Relaxed surfaces of LiBC (P-6m2)

Miller indices refer to the conventional cell with roughly a = 2.7 Å, c = 3.6 Å. A slab's termination, or an adsorbate's site, needn't be the most stable one. Unless it was free, the lattice is the bulk crystal's, which may come from another functional.

A (0001) slab (8 B, 8 C and 8 Li atoms), relaxed in r2SCAN:
24
Lattice="2.7378 0 0 0 4.742 0 0 0 28.2215" pbc="T T F"
Li 0 4.699 7.395
C 1.369 0.798 8.752
B 0 1.61 8.751
C 0 3.168 8.846
B 1.369 3.935 8.83
Li 1.369 2.374 10.537
Li 0 0.003 10.553
C 1.369 0.793 12.333
B 0 1.584 12.338
B 1.369 3.953 12.343
C 0 3.164 12.351
Li 0 0.003 14.114
Li 1.369 2.374 14.108
C 1.369 0.793 15.87
B 0 1.582 15.879
C 0 3.164 15.888
B 1.369 3.955 15.883
Li 0 0.003 17.685
Li 1.369 2.374 17.668
C 1.369 0.797 19.376
B 0 1.564 19.392
C 0 3.169 19.469
B 1.369 3.981 19.471
Li 1.369 2.328 20.826

A (0001) slab (4 B, 4 C and 4 Li atoms), relaxed in r2SCAN with the first 6 atoms held:
12
Lattice="2.7378 0 0 -1.3689 2.371 0 0 0 26.4513" pbc="T T F"
C 1.369 0.79 10.57
B 0 1.581 10.57
Li 0 0 12.341
C 1.369 0.79 14.111
B 0 1.581 14.111
Li 0 0 15.881
B 0 1.581 6.993
C 1.369 0.79 7.062
Li 0 0 8.739
C 1.369 0.79 17.706
B 0 1.581 17.683
Li 0 0 19.268
